Relaxed structures from a DFT study of Si on In's site at the P core of the 90° Shockley partial in InP (F-43m)

They can include metastable forms and reference structures, such as a clean host or a free molecule. Learned potentials proposed many of the starting structures, and made any amorphous part.

The defect in the dipole's cell (In287P288Si, charge +1, net moment 2 μB), relaxed in r2SCAN:
576
Lattice="20.4103 -20.5032 0.021 22.9027 20.5032 -0.0398 0 0 16.707" pbc="T T T"
P 28.304 -7.258 0.009
In 30.701 -6.429 0.03
P 30.773 -3.882 0.037
P 8.869 -3.817 0.004
In 8.251 0.43 0.044
P 22.06 2.989 -0.008
P 29.32 2.957 -0.002
In 31.821 3.682 0.047
In 17.368 3.897 -0.009
In 24.488 3.862 -0.006
P 31.876 6.289 0.003
P 17.428 6.437 -0.003
P 24.595 6.42 -0.009
In 19.828 7.282 -0.012
In 27.019 7.267 -0.004
P 12.648 9.811 -0.02
P 19.838 9.832 -0.013
P 27.053 9.83 -0.018
In 15.034 10.67 0.001
In 22.237 10.694 -0.024
In 29.479 10.667 -0.013
P 14.99 13.222 0.028
P 29.449 13.238 -0.032
P 3.558 -0.446 0.056
In 14.638 0.628 0.144
In 33.155 -3.079 0.182
P 33.879 -0.627 0.787
In 11.938 0.628 1.62
P 35.95 -0.629 1.68
P 12.748 -3.757 1.933
In 12.672 -6.346 2.023
P 29.95 -0.474 2.03
In 40.899 0.449 2.02
P 11.414 3.083 2.022
In 35.525 3.707 2.047
In 6.748 3.904 2.033
P 35.499 6.306 2.048
In 9.054 7.299 2.027
In 20.97 14.092 2.049
P 20.823 16.644 2.013
In 23.217 17.507 2.022
P 22.89 20.057 2.037
P 17.634 -17.51 2.063
In 20.039 -16.649 2.08
P 19.917 -14.095 2.081
P 27.081 -14.057 2.065
In 15.023 -13.287 2.081
In 22.319 -13.24 2.086
P 15.038 -10.703 2.08
P 22.289 -10.684 2.083
P 29.446 -10.67 2.076
In 31.855 -9.89 2.086
In 10.213 -9.797 2.094
In 17.465 -9.841 2.085
In 24.686 -9.814 2.088
P 31.848 -7.362 2.094
P 17.525 -7.27 2.091
P 24.725 -7.262 2.087
P 10.231 -7.203 2.087
In 19.954 -6.417 2.087
In 27.124 -6.407 2.091
P 20.109 -3.855 2.093
P 27.229 -3.856 2.084
P 5.229 -3.824 2.091
In 36.499 -3.126 2.051
In 15.263 -2.98 2.053
In 22.542 -2.977 2.08
In 29.624 -3.013 2.111
In 7.649 -2.93 2.127
P 15.834 -0.46 2.111
P 22.882 -0.43 2.089
In 4.806 0.43 2.117
In 18.243 0.435 2.08
In 25.31 0.457 2.059
P 4.396 2.973 2.062
P 18.488 2.984 2.08
P 25.678 2.999 2.086
In 28.14 3.834 2.092
In 20.896 3.857 2.082
In 13.782 3.975 2.075
P 20.998 6.412 2.08
P 28.228 6.4 2.085
P 13.836 6.496 2.08
In 30.678 7.201 2.095
In 16.244 7.288 2.08
In 23.405 7.282 2.079
P 16.238 9.83 2.084
P 23.434 9.841 2.069
P 30.706 9.792 2.072
In 18.635 10.676 2.072
In 25.848 10.698 2.069
P 18.581 13.225 2.056
P 25.813 13.26 2.054
In 28.232 14.115 2.059
In 34.227 -6.533 2.189
P 7.277 -0.382 2.241
P 33.016 2.849 2.2
P 34.157 -4.005 2.315
In 32.295 0.377 2.55
P 12.36 -0.466 3.902
In 37.104 0.426 3.899
P 39.592 -0.434 4.014
P 13.869 -7.204 4.144
In 11.625 -2.945 4.087
In 1.175 0.432 4.144
In 28.816 0.424 4.095
P 14.925 2.991 4.129
P 36.854 2.966 4.106
P 7.869 3.101 4.145
In 39.292 3.829 4.102
In 10.238 3.974 4.133
P 10.251 6.503 4.119
In 34.304 7.218 4.142
P 22.173 13.241 4.14
P 29.51 13.295 4.141
In 24.578 14.095 4.139
P 24.434 16.65 4.12
In 19.637 17.529 4.097
P 21.238 -17.523 4.167
In 23.631 -16.66 4.177
P 16.279 -14.112 4.162
P 23.509 -14.108 4.174
In 18.697 -13.254 4.167
In 25.897 -13.244 4.172
P 11.421 -10.694 4.179
P 18.681 -10.692 4.169
P 25.854 -10.696 4.174
In 28.247 -9.862 4.17
In 13.836 -9.794 4.161
In 21.093 -9.835 4.172
P 21.147 -7.275 4.173
P 28.248 -7.326 4.178
In 30.66 -6.588 4.184
In 16.318 -6.387 4.174
In 23.552 -6.402 4.174
In 9.029 -6.272 4.18
P 30.638 -4.072 4.172
P 37.7 -3.898 4.152
P 16.439 -3.814 4.182
P 23.693 -3.847 4.176
P 9.06 -3.656 4.188
In 3.939 -2.997 4.168
In 18.915 -2.988 4.179
In 26.099 -2.978 4.173
P 3.591 -0.447 4.178
P 19.303 -0.443 4.217
P 26.42 -0.432 4.169
In 14.728 0.435 4.212
In 21.743 0.439 4.195
P 29.341 2.949 4.195
P 22.06 2.988 4.174
In 17.319 3.856 4.162
In 24.487 3.864 4.172
P 31.876 6.332 4.214
P 17.405 6.408 4.168
P 24.604 6.426 4.167
In 12.646 7.313 4.168
In 19.807 7.264 4.165
In 27.029 7.284 4.167
P 12.641 9.841 4.173
P 19.824 9.818 4.159
P 27.075 9.853 4.155
In 15.053 10.623 4.191
In 22.224 10.685 4.156
In 29.505 10.707 4.154
P 15.033 13.155 4.228
In 17.398 14.055 4.154
In 31.846 3.748 4.286
In 32.934 -3.136 4.427
In 8.351 0.588 4.385
P 32.247 -0.649 5.051
In 10.851 0.619 5.629
P 30.205 -0.622 5.982
P 36.185 -0.504 6.038
In 40.834 0.43 6.114
P 17.606 -17.521 6.237
P 15.06 -10.667 6.245
P 5.206 -3.854 6.248
In 29.601 -3.11 6.246
In 36.511 -3.049 6.232
P 11.424 3.057 6.175
In 35.644 3.833 6.242
In 13.797 3.903 6.204
P 13.831 6.443 6.239
P 35.56 6.395 6.23
In 9.057 7.297 6.224
P 23.43 9.833 6.244
In 18.636 10.663 6.25
In 25.845 10.684 6.243
P 18.591 13.212 6.24
P 25.804 13.245 6.227
In 20.972 14.102 6.226
In 28.222 14.091 6.224
P 20.821 16.659 6.203
In 23.214 17.521 6.209
P 22.872 20.073 6.175
In 20.021 -16.665 6.251
P 19.906 -14.107 6.259
P 27.082 -14.06 6.275
In 22.31 -13.251 6.263
In 15.074 -13.237 6.252
P 22.282 -10.692 6.264
P 29.449 -10.667 6.262
In 31.852 -9.864 6.288
In 10.217 -9.793 6.267
In 17.485 -9.824 6.257
In 24.678 -9.822 6.26
P 17.54 -7.259 6.251
P 24.716 -7.27 6.266
P 31.847 -7.331 6.296
P 10.234 -7.199 6.266
In 34.242 -6.533 6.33
In 19.967 -6.41 6.262
In 27.117 -6.435 6.268
In 12.674 -6.338 6.255
P 20.124 -3.85 6.262
P 27.206 -3.884 6.275
P 12.745 -3.744 6.265
In 15.249 -2.959 6.296
In 22.557 -2.978 6.278
In 7.615 -2.946 6.257
P 7.048 -0.442 6.345
P 22.924 -0.433 6.274
In 4.662 0.428 6.309
In 18.138 0.435 6.313
In 25.342 0.46 6.282
P 4.388 2.981 6.255
P 18.469 2.979 6.256
P 25.676 3.005 6.266
In 6.749 3.898 6.26
In 20.885 3.851 6.259
In 28.126 3.851 6.256
P 20.991 6.408 6.255
P 28.226 6.412 6.26
In 30.666 7.241 6.285
In 16.233 7.265 6.26
In 23.401 7.275 6.253
P 16.241 9.807 6.282
P 30.702 9.821 6.252
P 34.199 -3.999 6.439
P 15.668 -0.409 6.402
P 33.225 2.931 6.375
In 33.896 0.454 6.653
P 10.701 -0.427 8.039
In 37.383 0.395 8.1
P 39.772 -0.452 8.249
P 21.222 -17.522 8.345
P 16.286 -14.1 8.345
In 25.889 -13.192 8.347
In 13.846 -9.825 8.342
In 28.275 -9.8 8.346
P 13.902 -7.249 8.321
In 16.344 -6.416 8.347
P 16.494 -3.854 8.346
P 37.656 -3.919 8.343
In 3.965 -2.987 8.345
In 11.292 -2.943 8.264
P 26.645 -0.425 8.289
In 1.118 0.427 8.343
In 29.138 0.432 8.26
P 36.883 2.925 8.308
P 7.938 2.992 8.328
P 22.063 2.991 8.349
P 29.39 2.974 8.318
P 14.947 3.135 8.336
In 39.293 3.841 8.302
In 10.28 3.927 8.267
In 17.365 3.9 8.345
P 17.426 6.439 8.349
P 24.595 6.421 8.346
P 10.253 6.464 8.306
In 34.307 7.226 8.327
In 12.651 7.279 8.328
In 19.825 7.287 8.343
P 12.645 9.814 8.345
P 19.836 9.836 8.341
P 27.053 9.826 8.336
In 22.235 10.698 8.331
In 29.477 10.671 8.343
P 29.448 13.241 8.322
P 22.182 13.255 8.317
In 17.395 14.043 8.326
In 24.588 14.105 8.315
P 24.456 16.661 8.295
In 19.615 17.495 8.303
In 23.613 -16.655 8.357
P 23.512 -14.096 8.353
In 18.703 -13.244 8.351
P 11.42 -10.688 8.36
P 18.685 -10.68 8.35
P 25.876 -10.645 8.35
In 21.099 -9.823 8.354
P 21.157 -7.26 8.356
P 28.309 -7.251 8.358
In 8.96 -6.384 8.357
In 23.568 -6.39 8.362
In 30.709 -6.419 8.372
P 30.791 -3.859 8.373
P 8.868 -3.816 8.358
P 23.741 -3.83 8.369
In 18.948 -2.999 8.357
In 26.166 -2.958 8.389
P 19.362 -0.458 8.352
P 3.553 -0.445 8.415
In 8.252 0.431 8.402
In 21.784 0.441 8.363
In 31.882 3.744 8.435
In 24.488 3.865 8.353
P 31.886 6.332 8.366
In 27.022 7.262 8.353
In 15.044 10.639 8.371
P 15.01 13.183 8.411
In 14.634 0.63 8.501
In 33.193 -3.089 8.6
P 33.993 -0.638 9.016
P 36.009 -0.623 9.999
In 11.933 0.628 9.976
P 12.747 -3.756 10.287
P 17.627 -17.512 10.424
In 20.034 -16.651 10.437
P 19.918 -14.095 10.438
P 27.081 -14.05 10.421
In 15.027 -13.29 10.435
In 22.321 -13.235 10.442
P 15.043 -10.705 10.435
P 22.3 -10.676 10.44
P 29.444 -10.659 10.433
In 31.848 -9.875 10.447
In 17.469 -9.839 10.441
In 24.698 -9.802 10.445
P 17.533 -7.266 10.447
P 10.231 -7.203 10.443
P 24.752 -7.247 10.447
In 19.964 -6.41 10.446
In 27.152 -6.384 10.45
In 12.671 -6.345 10.378
P 5.229 -3.822 10.445
In 15.261 -2.978 10.406
P 22.983 -0.424 10.436
In 18.241 0.439 10.433
In 25.457 0.441 10.416
In 40.852 0.442 10.38
P 4.397 2.977 10.417
P 18.487 2.987 10.432
P 25.703 2.994 10.428
P 11.413 3.084 10.377
In 35.529 3.685 10.399
In 28.166 3.804 10.443
In 6.748 3.91 10.388
In 20.895 3.863 10.435
In 13.781 3.974 10.431
P 35.509 6.292 10.399
P 20.996 6.416 10.432
P 28.241 6.379 10.429
P 13.837 6.495 10.435
In 9.053 7.307 10.384
In 16.248 7.276 10.44
In 23.404 7.284 10.433
P 23.435 9.843 10.422
P 30.705 9.8 10.429
In 18.639 10.675 10.432
In 25.849 10.697 10.422
P 18.588 13.223 10.423
P 25.814 13.26 10.407
In 20.974 14.094 10.409
In 28.232 14.116 10.414
P 20.835 16.646 10.385
In 23.223 17.514 10.383
P 22.86 20.061 10.39
In 10.215 -9.797 10.455
P 31.829 -7.34 10.457
In 34.22 -6.573 10.548
P 20.129 -3.846 10.453
P 27.329 -3.833 10.481
In 36.471 -3.113 10.459
In 22.565 -2.965 10.452
In 29.742 -2.985 10.501
In 7.649 -2.929 10.481
P 15.833 -0.459 10.464
P 30.059 -0.449 10.451
In 4.803 0.433 10.475
In 30.68 7.212 10.462
P 16.248 9.814 10.452
P 7.274 -0.381 10.598
P 33.035 2.822 10.555
P 34.109 -4.034 10.799
In 32.461 0.293 10.808
P 12.358 -0.467 12.257
In 37.017 0.382 12.331
In 11.622 -2.945 12.441
P 39.552 -0.434 12.384
P 21.24 -17.516 12.522
In 23.634 -16.649 12.531
P 16.273 -14.124 12.518
P 23.521 -14.093 12.528
In 18.69 -13.258 12.524
In 25.909 -13.217 12.527
P 11.423 -10.71 12.533
P 18.685 -10.694 12.524
P 25.885 -10.661 12.529
In 13.835 -9.801 12.515
In 21.099 -9.83 12.528
In 28.279 -9.801 12.528
P 21.164 -7.268 12.528
P 13.868 -7.21 12.497
P 28.313 -7.25 12.539
In 16.317 -6.389 12.526
In 23.573 -6.388 12.534
In 9.028 -6.273 12.534
P 37.694 -3.89 12.529
P 16.437 -3.814 12.533
P 23.743 -3.833 12.535
P 9.059 -3.657 12.541
In 3.942 -2.993 12.523
In 18.911 -2.984 12.526
P 3.577 -0.444 12.53
P 26.563 -0.418 12.543
In 1.157 0.435 12.497
In 21.771 0.439 12.517
P 36.835 2.939 12.468
P 14.926 2.99 12.482
P 22.069 2.989 12.517
P 7.87 3.103 12.498
In 39.269 3.813 12.464
In 17.32 3.853 12.518
In 24.5 3.857 12.517
In 10.238 3.976 12.488
P 17.408 6.403 12.528
P 24.608 6.42 12.513
P 10.252 6.506 12.473
In 34.309 7.197 12.5
In 12.647 7.316 12.521
In 19.809 7.263 12.521
In 27.035 7.272 12.511
P 12.642 9.846 12.524
P 19.829 9.815 12.516
P 27.077 9.844 12.504
In 22.228 10.685 12.511
In 29.504 10.707 12.511
P 22.178 13.241 12.497
P 29.509 13.295 12.495
In 17.396 14.063 12.514
In 24.58 14.097 12.493
P 24.44 16.652 12.477
In 19.632 17.541 12.457
In 30.721 -6.458 12.559
P 30.927 -3.896 12.592
In 26.16 -2.952 12.559
P 19.322 -0.44 12.555
In 14.724 0.434 12.564
P 29.348 2.957 12.557
In 31.838 3.727 12.635
P 31.882 6.317 12.564
In 15.058 10.616 12.551
P 15.037 13.148 12.586
Si 33.073 -3.153 12.662
P 33.558 -1.007 12.666
In 29.033 0.399 12.664
In 8.351 0.59 12.739
In 10.849 0.62 13.983
In 36.454 -2.96 14.549
In 40.808 0.424 14.478
P 11.426 3.056 14.528
P 22.857 20.076 14.531
P 17.601 -17.523 14.595
In 20.016 -16.665 14.605
P 19.909 -14.104 14.612
P 27.085 -14.054 14.627
In 15.044 -13.271 14.605
In 22.314 -13.242 14.615
P 15.048 -10.693 14.597
P 22.297 -10.681 14.616
P 29.452 -10.658 14.615
In 31.853 -9.855 14.636
In 10.216 -9.801 14.618
In 17.473 -9.837 14.607
In 24.695 -9.799 14.612
P 17.534 -7.27 14.601
P 10.233 -7.206 14.618
P 24.754 -7.243 14.62
In 19.961 -6.414 14.609
In 27.157 -6.375 14.628
In 12.672 -6.342 14.607
P 5.208 -3.854 14.601
P 20.115 -3.854 14.604
P 34.085 -3.921 14.573
P 27.352 -3.827 14.62
P 12.742 -3.748 14.616
In 15.245 -2.96 14.646
In 22.547 -2.978 14.611
In 7.616 -2.946 14.61
P 22.918 -0.434 14.606
P 36.158 -0.435 14.552
In 18.142 0.433 14.65
In 25.342 0.454 14.598
P 4.389 2.983 14.607
P 18.473 2.977 14.608
P 25.676 3.002 14.613
In 35.579 3.736 14.601
In 20.89 3.847 14.605
In 6.75 3.903 14.611
In 13.799 3.902 14.557
In 28.127 3.856 14.623
P 35.534 6.325 14.587
P 13.834 6.442 14.589
P 20.995 6.404 14.606
P 28.223 6.417 14.611
In 30.669 7.228 14.635
In 9.059 7.305 14.575
In 16.235 7.265 14.617
In 23.406 7.269 14.602
P 16.245 9.806 14.64
P 23.433 9.829 14.596
P 30.702 9.811 14.604
In 18.64 10.662 14.603
In 25.847 10.679 14.592
P 18.593 13.21 14.592
P 25.806 13.241 14.579
In 20.973 14.104 14.579
In 28.222 14.092 14.578
P 20.825 16.659 14.552
In 23.215 17.526 14.561
P 31.845 -7.322 14.654
In 34.221 -6.484 14.65
In 29.742 -2.868 14.651
P 7.045 -0.443 14.694
P 15.67 -0.411 14.749
P 30.373 -0.422 14.671
In 4.66 0.429 14.656
P 33.153 2.797 14.702
In 33.585 0.231 14.914
P 10.703 -0.428 16.392
In 37.392 0.424 16.539
P 37.633 -3.913 16.627
In 11.293 -2.943 16.617
P 39.775 -0.449 16.637
In 28.941 0.407 16.566
In 10.281 3.927 16.618
P 24.457 16.658 16.645
In 19.596 17.498 16.635
P 21.224 -17.523 16.695
In 23.614 -16.655 16.708
P 16.282 -14.095 16.699
P 23.512 -14.097 16.704
In 18.7 -13.243 16.701
In 25.889 -13.193 16.699
P 11.413 -10.705 16.709
P 18.681 -10.68 16.701
P 25.874 -10.647 16.703
In 13.838 -9.836 16.69
In 21.096 -9.825 16.702
In 28.272 -9.804 16.702
P 13.897 -7.258 16.672
P 21.149 -7.265 16.703
In 8.96 -6.385 16.707
In 16.337 -6.423 16.696
In 23.559 -6.395 16.703
P 16.486 -3.86 16.695
P 23.719 -3.839 16.698
In 3.965 -2.987 16.698
In 18.938 -3.004 16.701
In 26.136 -2.958 16.68
P 19.346 -0.463 16.695
P 26.486 -0.419 16.69
In 1.125 0.427 16.687
In 21.76 0.441 16.688
P 36.878 2.945 16.684
P 7.939 2.991 16.678
P 14.949 3.134 16.688
In 39.287 3.851 16.656
P 10.255 6.464 16.654
In 34.291 7.204 16.67
In 12.654 7.277 16.677
P 22.183 13.251 16.668
In 17.385 14.051 16.666
In 24.588 14.102 16.666
